Relaxed structures: amorphous SiO2/HfO2 with an oxide layer of 75% Nd and 25% Nb

Each slab has the added oxide between SiO2 below and HfO2 above. Learned potentials melted, quenched and relaxed it. DFT then relaxed only its middle, for up to 12 steps.

A slab (Hf24Nb2Nd6O110Si24), relaxed in r2SCAN:
166
Lattice="10.5 0 0 0 10.5 0 0 0 30" pbc="T T F"
O 1.498 8.148 5.445
O 9.318 9.075 5.547
O 4.139 8.991 5.575
O 6.758 9.815 5.814
O 3.448 6.298 5.865
Si 2.994 7.885 6.048
Si 0.307 8.926 6.236
O 0.81 10.486 6.339
Si 5.265 9.789 6.501
Si 8.231 9.89 6.473
O 5.073 0.924 6.675
O 8.931 0.849 6.865
O 4.364 3.748 6.906
O 0.397 2.699 7.117
Si 3.603 5.219 7.126
Si 0.012 1.104 7.228
Si 4.455 2.186 7.512
O 2.082 4.79 7.556
O 2.952 1.601 7.711
O 2.825 8.132 7.656
O 10.45 8.149 7.654
O 5.263 8.869 7.878
O 8.076 9.159 7.906
Si 1.056 3.74 8.226
O 4.382 6.175 8.233
O 8.307 6.559 8.325
Si 4.171 7.804 8.514
Si 9.045 8.014 8.484
O 0.596 0.721 8.726
O 5.297 2.321 8.911
Si 2.056 1.378 9.044
O 6.665 4.502 9.026
O 10.365 4.466 9.032
O 1.74 2.919 9.474
Si 7.577 5.709 9.587
Si 5.504 3.668 9.829
O 9.465 8.142 10.047
O 4.057 8.141 10.05
O 2.829 0.627 10.209
O 4.078 4.255 10.218
O 9.297 2.5 10.539
Si 9.869 4.023 10.513
O 8.659 5.126 10.704
O 6.632 6.501 10.656
O 6.366 3.346 11.183
O 9.579 10.418 11.218
Si 9.776 8.842 11.49
Si 4.06 8.284 11.638
Si 3.398 0.705 11.711
Si 9.035 1.352 11.672
O 0.349 4.389 11.72
O 4.847 1.373 11.78
O 7.441 1.105 11.949
Nd 2.727 4.708 12.001
O 0.818 8.672 12.021
O 2.935 7.217 12.148
Si 6.206 2.109 12.17
Si 6.062 6.435 12.2
O 3.566 9.692 12.171
O 5.492 7.976 12.279
O 4.895 5.393 12.578
O 8.882 8.101 12.605
O 2.43 1.554 12.67
O 9.681 1.842 13.042
Si 1.665 7.772 13.078
Nd 9.36 5.818 13.166
O 7.059 6.278 13.46
O 0.992 6.391 13.467
O 6.133 2.683 13.702
O 3.185 3.584 14.057
Si 2.6 2.088 14.235
O 2.274 8.602 14.346
Nd 7.457 8.646 14.621
O 1.092 2.017 14.831
O 4.967 9.022 14.77
Nd 5.109 4.849 14.898
O 7.281 0.643 15.047
Nb 9.702 1.513 14.978
O 8.36 3 15.046
O 9.869 10.193 15.04
Si 6.945 2.23 15.082
O 3.383 1.077 15.228
O 3.849 6.614 15.241
Si 3.66 8.189 15.237
O 9.001 6.856 15.308
O 5.984 2.598 16.31
O 6.883 5.286 16.261
Nd 1.48 0.016 16.383
Nd 5.213 0.147 16.492
Nb 8.583 5.699 16.731
O 3.203 8.839 16.695
O 10.135 1.685 16.835
O 9.948 4.468 16.753
O 6.763 8.744 16.767
O 2.052 1.329 18.186
O 8.578 6.895 18.283
Hf 9.901 3.052 18.364
O 4.822 1.681 18.472
O 8.129 1.807 18.455
O 4.745 4.229 18.535
O 8.143 4.316 18.474
O 1.281 6.949 18.521
O 4.807 7.071 18.482
O 1.173 9.441 18.461
O 1.366 3.935 18.636
O 4.905 9.583 18.561
Hf 6.559 8.301 18.711
O 8.454 9.417 18.732
Hf 6.48 2.949 18.803
Hf 3.066 8.116 18.775
Hf 3.131 2.901 18.957
Hf 10.12 8.193 19.055
O 10.224 1.499 19.825
Hf 1.411 0.375 19.984
Hf 8.376 0.451 20.014
Hf 1.313 5.491 20.013
Hf 4.843 5.649 19.999
Hf 4.862 0.378 20.116
Hf 8.338 5.561 20.105
O 6.675 6.74 20.11
O 3.062 6.69 20.243
O 6.552 1.542 20.32
O 9.994 4.207 20.39
O 10.051 6.742 20.414
O 3.06 9.438 20.389
O 3.102 1.548 20.468
O 3.087 4.235 20.532
O 6.562 4.215 20.481
O 6.567 9.505 20.481
O 10.19 9.533 20.571
O 1.339 0.129 22.168
O 4.824 0.121 22.162
O 8.344 0.123 22.167
O 1.34 5.378 22.163
O 4.84 5.374 22.166
O 8.322 5.377 22.168
O 4.833 2.845 22.349
O 1.334 2.855 22.365
O 8.329 2.851 22.355
O 1.339 8.101 22.355
O 4.837 8.097 22.357
O 8.34 8.101 22.365
Hf 3.087 3.968 22.646
Hf 10.081 3.966 22.648
Hf 3.088 9.219 22.648
Hf 6.587 9.212 22.647
Hf 6.579 3.97 22.65
Hf 10.091 9.22 22.654
Hf 4.831 1.381 23.744
Hf 8.332 1.384 23.746
Hf 1.339 6.634 23.746
Hf 4.836 6.63 23.75
Hf 1.335 1.382 23.752
Hf 8.335 6.63 23.752
O 3.083 0.09 24.123
O 6.581 0.09 24.11
O 10.089 0.092 24.125
O 3.088 5.341 24.117
O 6.581 5.338 24.128
O 10.084 5.341 24.114
O 3.088 2.533 24.174
O 6.579 2.531 24.174
O 10.077 2.531 24.173
O 3.086 7.783 24.176
O 6.585 7.78 24.177
O 10.091 7.78 24.177

A slab (Hf24Nb2Nd6O110Si24), relaxed in r2SCAN:
166
Lattice="10.5 0 0 0 10.5 0 0 0 30" pbc="T T F"
O 9.98 6.447 5.37
O 8.835 9.25 5.39
O 1.002 4.284 5.716
O 8.344 1.584 5.797
Si 9.176 7.733 6.008
O 3.7 4.014 6.133
O 8.813 4.104 6.111
O 4.013 0.08 6.171
O 2.123 1.965 6.236
Si 10.143 5.045 6.21
O 7.734 7.048 6.2
O 5.351 8.254 6.164
Si 8.335 0.041 6.319
O 6.27 3.27 6.382
Si 2.203 3.553 6.541
Si 7.845 2.907 6.632
O 1.362 9.98 6.595
O 6.756 10.362 6.659
Si 2.582 0.539 6.824
O 5.545 5.747 6.751
Si 5.262 9.753 6.787
Si 5.084 4.227 6.95
Si 6.294 7.138 6.881
O 10.095 8.07 7.305
O 9.394 0.018 7.574
Si 0.196 9.522 7.66
O 10.331 5.324 7.812
O 1.98 3.914 8.13
O 7.871 2.614 8.247
O 2.798 0.661 8.423
O 6.611 7.559 8.429
O 4.989 9.603 8.374
O 4.756 4.007 8.519
Si 0.583 4.335 8.859
O 10.26 2.956 9.032
O 0.914 9.46 9.109
Si 5.988 8.749 9.34
Si 8.812 2.52 9.538
Si 1.981 0.056 9.748
O 7.174 9.666 9.886
O 8.915 1.035 10.115
Si 4.914 4.09 10.138
O 0.949 5.125 10.22
O 5.051 8.23 10.543
O 1.281 1.241 10.591
O 8.461 3.694 10.598
O 6.049 5.151 10.611
O 5.326 2.619 10.677
O 3.516 4.648 10.744
O 2.69 9.46 10.73
Si 8.034 10.489 10.986
Nd 10.31 7.102 11.296
Si 4.125 9.232 11.44
O 4.707 0.216 11.461
Si 2.085 4.79 11.471
O 8.046 6.713 11.515
O 8.957 9.434 11.793
O 7.109 0.976 11.9
Si 5.565 1.523 11.862
Si 6.889 5.664 11.899
Si 0.903 1.94 12.061
O 1.756 3.334 12.092
Si 8.979 3.856 12.147
O 9.833 2.462 12.356
O 1.837 6.065 12.399
O 9.946 5.065 12.562
O 7.504 4.354 12.784
O 4.077 8.471 12.871
O 5.789 6.253 13.006
O 1.285 0.878 13.151
O 6.672 8.722 13.171
O 5.117 2.101 13.265
O 10.482 8.027 13.371
Si 5.403 7.788 13.561
Nb 8.531 8.52 13.656
O 8.37 6.914 14.46
Nd 0.379 6.051 14.562
O 8.958 9.951 14.817
Nd 1.014 10.318 15.032
O 5.175 7.554 15.122
O 6.288 0.174 15.181
O 3.297 0.391 15.212
Hf 4.797 1.661 15.2
Nd 6.215 5.09 15.273
O 7.089 2.735 15.439
O 4.302 3.584 15.584
Nb 7.883 1.06 15.65
O 9.962 1.782 15.742
O 2.099 5.811 16.209
O 2.068 8.694 16.374
O 10.307 7.061 16.52
Nd 4.361 9.236 16.588
O 9.832 4.357 16.732
O 1.588 2.899 16.931
Si 10.455 2.851 16.873
O 7.416 6.151 16.93
Hf 3.184 4.377 17.086
O 4.904 1.027 17.224
O 4.873 5.558 17.176
O 7.932 0.751 17.405
Hf 1.712 7.196 17.687
Hf 9.191 5.998 17.76
O 10.066 2.252 18.351
Hf 6.048 6.459 18.508
O 3.513 8.034 18.505
O 6.502 8.38 18.534
O 3.677 3.099 18.696
O 6.847 2.919 18.792
O 2.499 5.42 18.836
O 0.002 7.183 18.96
Nd 1.771 1.578 19.102
Hf 5.188 1.67 19.058
Hf 8.398 1.499 19.313
O 7.792 5.615 19.367
O 1.361 9.848 19.397
O 3.771 0.402 19.754
O 6.621 0.528 19.91
O 9.089 10.243 19.916
O 5.235 5.389 20.049
Hf 10.444 8.719 20.343
Hf 3.323 9.025 20.275
Hf 7.035 9.131 20.345
Hf 6.915 4.117 20.433
Hf 3.423 4.304 20.369
O 8.484 2.811 20.827
O 1.942 2.964 20.8
O 5.131 2.951 20.841
O 1.758 7.919 20.943
O 8.59 7.959 20.893
O 5.195 8.314 20.85
O 3.43 4.075 22.508
O 6.934 4.079 22.51
O 10.431 4.076 22.504
O 3.445 9.328 22.515
O 6.94 9.33 22.52
O 10.436 9.325 22.517
O 3.436 1.552 22.705
O 6.936 1.556 22.711
O 10.436 1.551 22.699
O 3.436 6.805 22.702
O 6.936 6.806 22.71
O 10.436 6.804 22.703
Hf 1.685 2.67 22.989
Hf 5.185 2.671 22.996
Hf 8.687 2.671 22.992
Hf 1.687 7.921 22.997
Hf 5.188 7.922 23.002
Hf 8.688 7.924 23.003
Hf 3.437 0.087 24.097
Hf 6.938 0.088 24.101
Hf 10.438 0.089 24.095
Hf 3.432 5.335 24.089
Hf 6.934 5.336 24.094
Hf 10.434 5.334 24.087
O 1.684 1.238 24.52
O 5.184 1.238 24.525
O 8.691 1.239 24.522
O 1.683 4.045 24.458
O 5.183 4.045 24.463
O 8.685 4.046 24.461
O 1.685 6.485 24.518
O 5.182 6.484 24.525
O 8.687 6.486 24.522
O 1.69 9.296 24.466
O 5.188 9.298 24.471
O 8.688 9.297 24.474

A slab (Hf24Nb2Nd6O110Si24), relaxed in r2SCAN:
166
Lattice="10.5 0 0 0 10.5 0 0 0 30" pbc="T T F"
O 6.786 10.088 5.498
O 1.712 0.873 5.626
O 9.535 0.22 5.703
O 4.285 0.281 5.691
O 4.627 8.132 5.757
O 3.583 2.873 6.05
O 4.343 5.45 6.005
O 7.779 2.079 6.057
O 2.183 6.984 6.073
Si 5.308 9.598 6.109
Si 8.001 0.454 6.236
Si 3.167 1.306 6.259
Si 0.483 0.132 6.438
O 9.868 6.897 6.382
Si 3.774 6.914 6.469
O 8.024 4.979 6.649
O 0.832 9.074 6.711
Si 4.42 4.039 6.833
Si 0.841 7.464 6.86
Si 7.532 3.424 6.981
O 5.934 3.531 7.039
Si 8.569 6.41 7.272
O 7.524 7.674 7.513
O 5.565 9.463 7.705
O 7.997 10.326 7.765
O 0.487 0.898 7.885
O 3.092 1.121 7.864
O 3.866 6.94 8.113
O 8.294 2.97 8.332
O 3.903 4.361 8.347
Si 7.041 9.083 8.267
O 1.005 6.893 8.384
Si 1.804 0.98 8.829
O 9.058 6.115 8.782
Si 3.947 5.738 9.22
Si -0.001 6.259 9.511
O 1.539 2.345 9.629
O 5.54 5.81 9.575
O 7.228 9.039 9.835
O 2.194 10.236 9.806
Si 7.971 3.058 9.95
O 0.478 4.755 9.882
O 7.066 1.834 10.376
O 9.493 2.599 10.45
Si 0.485 3.252 10.422
O 7.548 4.495 10.627
O 3.117 5.736 10.617
Nd 8.452 0.14 10.695
O 10.421 7.18 10.827
Si 6.275 5.458 10.957
O 4.406 8.82 11.038
Si 2.974 9.624 11.131
O 6.461 6.914 11.686
O 1.98 8.523 11.713
O 0.94 3.102 11.937
O 5.161 4.653 11.875
O 3.152 0.443 12.092
Si 3.761 5.457 12.126
Si 0.564 7.9 12.168
Si 5.264 7.969 12.194
O 10.104 9.261 12.379
O 4.166 6.862 12.848
O 8.284 0.45 12.929
O 2.747 4.616 13.062
Si 1.562 3.515 13.32
O 5.822 8.94 13.308
O 0.712 6.981 13.436
Si 3.167 0.789 13.667
Si 9.449 10.076 13.66
O 2.236 2.159 14.007
O 4.536 1.292 14.344
O 0.497 4.017 14.383
O 2.655 9.965 14.458
Nd 6.564 0.172 14.621
O 10.395 0.402 14.639
O 8.552 9.024 14.552
O 5.723 3.844 15.095
O 8.086 2.417 15.216
Nd 1.395 6.093 15.461
O 3.627 5.364 15.769
Nd 5.658 6.083 15.832
Nd 10.328 2.288 15.907
Nd 3.709 2.999 16.018
Si 6.914 3.177 15.97
O 4.966 9.44 16.052
O 10.28 7.677 16.311
Nb 3.2 9.611 16.275
Nb 8.82 8.696 16.45
O 7.996 0.103 16.637
O 1.562 3.977 16.741
O 7.341 7.639 16.731
O 2.459 7.941 16.693
O 2.424 0.839 16.765
O 7.421 4.52 16.753
O 6.12 2.152 17.05
O 0.506 2.222 18.341
Hf 7.241 0.785 18.399
O 0.753 6.113 18.445
O 5.931 6.093 18.391
O 8.82 9.062 18.433
O 8.32 2.609 18.524
O 3.261 2.678 18.486
O 3.42 9.588 18.477
O 3.209 5.978 18.584
O 6.23 9.498 18.649
O 0.889 9.565 18.559
Hf 1.864 4.351 18.673
O 8.519 6.063 18.695
Hf 1.924 0.794 18.831
Hf 7.347 4.448 18.787
Hf 1.966 7.765 18.799
Hf 7.189 7.722 18.931
O 5.671 1.076 19.762
O 5.694 4.138 19.937
Hf 9.769 2.435 20.007
Hf 4.553 6.012 20.023
Hf 4.704 9.586 20.015
Hf 4.423 2.586 20.121
O 0.428 4.187 20.107
Hf 9.929 6.035 20.089
Hf 9.934 9.505 20.082
O 8.429 0.661 20.247
O 5.694 7.739 20.336
O 0.527 7.767 20.327
O 0.494 0.788 20.398
O 3.215 7.819 20.447
O 3.215 0.791 20.498
O 3.171 4.306 20.547
O 8.455 4.26 20.536
O 8.459 7.8 20.576
O 4.34 2.528 22.175
O 9.591 2.524 22.171
O 4.341 6.026 22.174
O 9.59 6.022 22.172
O 4.34 9.525 22.174
O 9.59 9.522 22.172
O 1.812 2.524 22.37
O 7.063 2.523 22.369
O 1.813 6.025 22.369
O 7.061 6.023 22.367
O 1.812 9.525 22.369
O 7.061 9.523 22.367
Hf 2.925 0.775 22.658
Hf 8.175 0.773 22.654
Hf 2.925 4.276 22.658
Hf 8.176 4.273 22.654
Hf 2.926 7.775 22.657
Hf 8.175 7.774 22.654
Hf 0.338 2.523 23.758
Hf 5.59 2.523 23.759
Hf 0.337 6.022 23.757
Hf 5.589 6.023 23.758
Hf 0.339 9.522 23.758
Hf 5.589 9.522 23.759
O 4.291 0.776 24.132
O 9.54 0.776 24.129
O 4.291 4.28 24.134
O 9.541 4.275 24.13
O 4.292 7.776 24.133
O 9.541 7.774 24.13
O 1.483 0.773 24.182
O 6.733 0.773 24.18
O 1.482 4.274 24.18
O 6.733 4.272 24.18
O 1.483 7.774 24.182
O 6.734 7.772 24.178

A slab (Hf24Nb2Nd6O110Si24), relaxed in r2SCAN:
166
Lattice="10.5 0 0 0 10.5 0 0 0 30" pbc="T T F"
O 10.209 9.089 5.508
O 7.659 10.104 5.498
O 9.969 1.146 5.595
O 5.818 1.536 5.613
O 5.078 9.391 5.573
O 4.571 6.675 5.689
O 2.568 8.235 5.708
O 1.618 2.688 5.858
Si 9.177 10.267 6.028
Si 6.171 0 6.074
O 4.926 4.071 6.06
O 2.42 5.132 6.099
O 7.561 3.459 6.247
Si 4.148 8.184 6.162
Si 1.2 8.951 6.222
O 1.77 10.483 6.234
Si 0.911 1.338 6.364
Si 6.017 2.934 6.452
Si 4.015 5.354 6.477
Si 1.333 4.062 6.693
O 10.188 4.301 6.7
Si 8.727 3.839 7.337
O 0.701 8.116 7.526
O 6.209 0.022 7.704
O 9.097 10.41 7.668
O 4.386 8.223 7.785
O 0.667 1.459 7.964
O 5.759 2.565 8.023
O 4.184 5.686 8.086
O 1.819 3.884 8.214
O 8.077 5.046 8.198
O 8.884 2.545 8.31
Si 9.695 1.157 8.554
Si 5.887 1.155 8.814
Si 4.749 7.035 8.845
O 6.361 6.863 9.055
Si 0.97 7.788 9.061
O 1.729 6.374 9.171
O 9.57 7.223 9.222
Si 8.103 6.329 9.262
Si 1.785 4.8 9.536
O 4.482 0.85 9.579
O 7.027 0.989 9.957
O 9.774 0.837 10.128
O 1.651 8.754 10.117
O 4.079 7.511 10.242
O 3.089 4.398 10.405
O 0.477 4.513 10.457
O 7.964 5.887 10.804
Si 2.97 8.367 11.074
Si 4.135 0.764 11.161
Si 6.917 0.34 11.461
O 3.137 1.97 11.537
O 3.494 9.832 11.524
O 7.013 9.265 11.617
Si 9.681 1.179 11.7
Si 3.161 3.564 11.786
O 5.499 0.911 12.037
Si 0.336 4.117 12.021
O 10.14 2.668 12.05
O 8.155 1.025 12.312
O 0.074 0.036 12.423
Nd 7.373 7.207 12.385
O 2.609 7.508 12.365
O 4.528 4.021 12.519
O 1.837 3.951 12.648
O 10.101 5.254 12.897
O 10.079 7.926 13.077
Si 10.445 9.447 13.614
O 5.744 6.137 13.74
Si 4.891 4.785 13.882
Si 9.994 6.492 13.963
O 1.438 9.46 14.325
O 3.145 1.884 14.521
O 8.46 6.498 14.484
Nd 2.697 7.291 14.521
O 9.267 9.871 14.616
O 8.957 2.672 14.676
O 3.557 5.082 14.775
O 5.585 3.799 15.021
O 0.675 6.477 15.032
Hf 8.165 0.973 15.052
Nb 2.456 0.376 15.382
O 6.261 0.477 15.417
O 3.57 9.187 15.928
Nb 3.792 3.199 15.97
Nd 6.9 5.678 16.024
O 1.027 1.039 16.153
Nd 10.301 3.204 16.337
O 6.417 8.057 16.527
O 2.241 3.925 16.586
Hf 5.482 9.766 16.709
O 3.662 1.236 16.843
O 8.751 1.134 16.898
O 8.722 4.79 16.993
O 4.58 3.503 17.636
Nd 8.11 8.095 18.265
O 4.306 6.204 18.435
O 6.843 10.157 18.384
O 1.653 6.022 18.544
O 6.914 6.008 18.5
O 4.395 9.824 18.513
O 9.784 2.885 18.594
O 1.718 10.044 18.605
Hf 3.09 4.58 18.744
Nd 2.946 8.011 18.665
Hf 3.078 0.99 18.847
O 2.073 2.735 18.804
O 7.219 2.846 18.792
Hf 8.454 1.126 18.895
Hf 8.456 4.612 19.012
O 9.456 9.71 19.035
O 9.447 6.528 19.183
O 4.612 1.256 20.115
Hf 5.637 6.277 20.067
Hf 0.569 2.821 20.214
Hf 5.868 2.853 20.241
O 4.573 4.419 20.207
Hf 0.548 6.139 20.222
Hf 5.741 9.79 20.156
Hf 0.507 9.983 20.213
O 9.858 1.197 20.447
O 4.533 8.038 20.353
O 7.056 8.135 20.437
O 9.877 4.46 20.528
O 1.428 8.062 20.541
O 1.933 4.558 20.636
O 1.9 1.024 20.683
O 7.112 0.985 20.654
O 7.094 4.625 20.69
O 0.69 2.81 22.31
O 5.94 2.812 22.314
O 0.695 6.313 22.312
O 5.943 6.311 22.313
O 0.693 9.815 22.313
O 5.943 9.814 22.314
O 3.218 2.812 22.512
O 8.469 2.811 22.509
O 3.222 6.31 22.51
O 8.471 6.311 22.507
O 3.221 9.812 22.51
O 8.47 9.812 22.517
Hf 2.108 1.061 22.795
Hf 7.358 1.061 22.799
Hf 2.108 4.561 22.797
Hf 7.357 4.561 22.796
Hf 2.11 8.061 22.796
Hf 7.359 8.061 22.798
Hf 4.693 2.811 23.901
Hf 9.945 2.81 23.897
Hf 4.696 6.31 23.9
Hf 9.944 6.31 23.898
Hf 4.695 9.811 23.899
Hf 9.947 9.81 23.901
O 0.743 1.062 24.27
O 3.55 1.062 24.323
O 5.991 1.063 24.272
O 8.802 1.063 24.325
O 0.74 4.561 24.267
O 3.549 4.562 24.325
O 5.991 4.56 24.27
O 8.799 4.561 24.32
O 0.742 8.063 24.268
O 3.551 8.062 24.322
O 5.992 8.059 24.27
O 8.801 8.058 24.324

A slab (Hf24Nb2Nd6O110Si24), relaxed in r2SCAN:
166
Lattice="10.5 0 0 0 10.5 0 0 0 30" pbc="T T F"
O 7.376 3.233 5.242
O 6.539 0.26 5.65
Si 7.037 1.801 6.027
O 9.09 5.178 6.142
O 6.461 5.6 6.196
Si 7.638 4.477 6.283
O 8.537 1.467 6.555
O 10.352 9.984 6.612
O 4.227 7.091 6.656
O 6.605 8.215 6.715
O 0.634 2.072 6.835
O 5.668 2.308 6.767
O 10.481 7.232 6.87
Si 6.073 9.755 6.867
Si 5.798 6.813 7.025
O 4.453 9.65 7.004
Si 9.944 0.983 7.141
O 2.06 8.692 7.137
O 3.15 3.108 7.232
O 0.946 4.693 7.244
Si 10.15 5.696 7.268
Si 0.469 8.68 7.387
Si 3.575 8.362 7.474
Si 1.544 3.213 7.573
O 7.687 3.846 7.781
Si 4.573 2.698 7.893
O 6.627 10.364 8.282
O 5.784 6.479 8.632
O 9.738 0.863 8.742
O 4.537 1.378 8.849
O 5.279 3.87 8.807
O 9.519 5.755 8.761
O 0.088 8.867 8.969
O 3.736 7.984 9.063
O 1.504 2.949 9.161
Si 6.876 3.673 9.165
Si 5.978 0.838 9.414
O 7.022 2.104 9.498
Si 4.862 7.062 9.848
Si 10.183 10.219 9.75
Si 8.726 5.789 10.137
O 7.487 4.731 10.183
O 1.084 0.371 10.349
O 8.186 7.295 10.383
Si 1.176 2.053 10.51
O 4.148 5.936 10.711
O 9.005 10.097 10.797
O 5.814 0.446 10.972
O 5.757 7.871 10.966
O 10.244 2.486 11.156
O 9.609 5.374 11.435
O 2.329 1.958 11.655
Si 7.205 7.604 11.656
O 4.774 2.768 11.776
O 2.597 4.47 11.978
Si 3.34 5.941 12.146
Si 5.907 1.635 12.17
O 7.316 2.442 12.187
O 2.53 7.335 12.249
Si 3.304 3.066 12.394
Nd 2.07 9.491 12.355
Si 9.02 9.763 12.409
O 7.419 6.295 12.638
O 7.706 8.829 12.568
O 10.48 9.188 12.697
Nb 9.194 2.445 12.765
Si 8.903 5.633 12.89
O 8.781 0.633 13.216
O 5.553 0.925 13.549
O 4.212 5.733 13.493
O 8.772 4.229 13.69
O 9.826 6.645 13.727
O 0.053 2.302 13.977
O 3.357 2.871 14.005
O 2.754 9.847 14.534
O 1.423 5.214 14.655
Si 0.347 6.365 14.962
Hf 3.677 4.66 15.127
Nd 4.429 0.877 15.423
O 1.005 7.765 15.479
Nb 2.988 8.324 15.734
Nd 0.252 3.497 15.849
O 5.429 4.236 15.817
O 4.867 8.909 15.77
O 9.897 5.789 16.189
O 3.463 6.491 16.18
Nd 7.371 5.321 16.309
O 7.894 7.762 16.298
O 8.411 3.153 16.461
O 2.514 3.61 16.504
O 6.404 0.321 16.817
O 9.309 0.159 17.008
Hf 6.419 8.733 17.085
Hf 7.845 1.577 17.407
O 0.953 1.773 17.499
O 2.731 8.651 17.462
Nd 9.982 7.831 17.611
O 5.754 6.87 17.709
O 3.878 1.359 17.77
Si 10.368 0.754 18.118
Hf 2.551 2.917 18.328
O 1.397 6.274 18.266
Hf 3.335 6.668 18.282
O 3.718 4.649 18.628
O 7.949 5.265 18.641
O 0.591 9.961 18.767
O 7.826 8.407 18.868
O 9.259 1.629 19.013
O 6.627 2.168 18.962
O 5.061 9.402 19.004
Hf 5.038 1.015 19.321
O 1.013 3.825 19.317
Hf 6.698 6.577 19.5
O 4.676 6.57 19.937
O 10.431 7.574 20.004
O 3.917 2.502 20.117
O 2.585 7.745 20.105
Hf 0.963 5.626 20.18
Nd 8.385 3.58 20.277
Hf 4.413 4.414 20.543
Hf 1.067 9.141 20.555
Hf 4.395 8.557 20.701
Hf 7.888 9.363 20.681
O 6.387 4.905 20.88
O 6.383 0.118 20.986
O 6.499 7.901 21.041
O 2.956 10.12 20.991
O 2.724 5.209 21.144
O 9.755 5.166 21.083
O 9.743 10.126 21.102
O 1.067 3.862 22.721
O 4.561 3.863 22.72
O 8.064 3.867 22.715
O 1.061 9.113 22.718
O 4.57 9.114 22.716
O 8.06 9.115 22.718
O 1.063 1.138 22.918
O 4.566 1.138 22.912
O 8.064 1.143 22.902
O 1.066 6.388 22.913
O 4.564 6.39 22.91
O 8.063 6.391 22.911
Hf 2.813 0.026 23.201
Hf 6.316 0.023 23.2
Hf 9.811 0.025 23.202
Hf 2.814 5.273 23.206
Hf 6.313 5.275 23.201
Hf 9.813 5.277 23.201
Hf 1.063 2.611 24.305
Hf 4.566 2.608 24.303
Hf 8.063 2.61 24.297
Hf 1.064 7.859 24.301
Hf 4.565 7.859 24.301
Hf 8.063 7.86 24.302
O 2.815 1.46 24.729
O 6.318 1.458 24.726
O 9.809 1.462 24.728
O 2.813 3.901 24.679
O 6.312 3.9 24.671
O 9.812 3.903 24.672
O 2.815 6.712 24.729
O 6.312 6.709 24.728
O 9.813 6.711 24.727
O 2.814 9.152 24.67
O 6.313 9.152 24.676
O 9.809 9.153 24.673
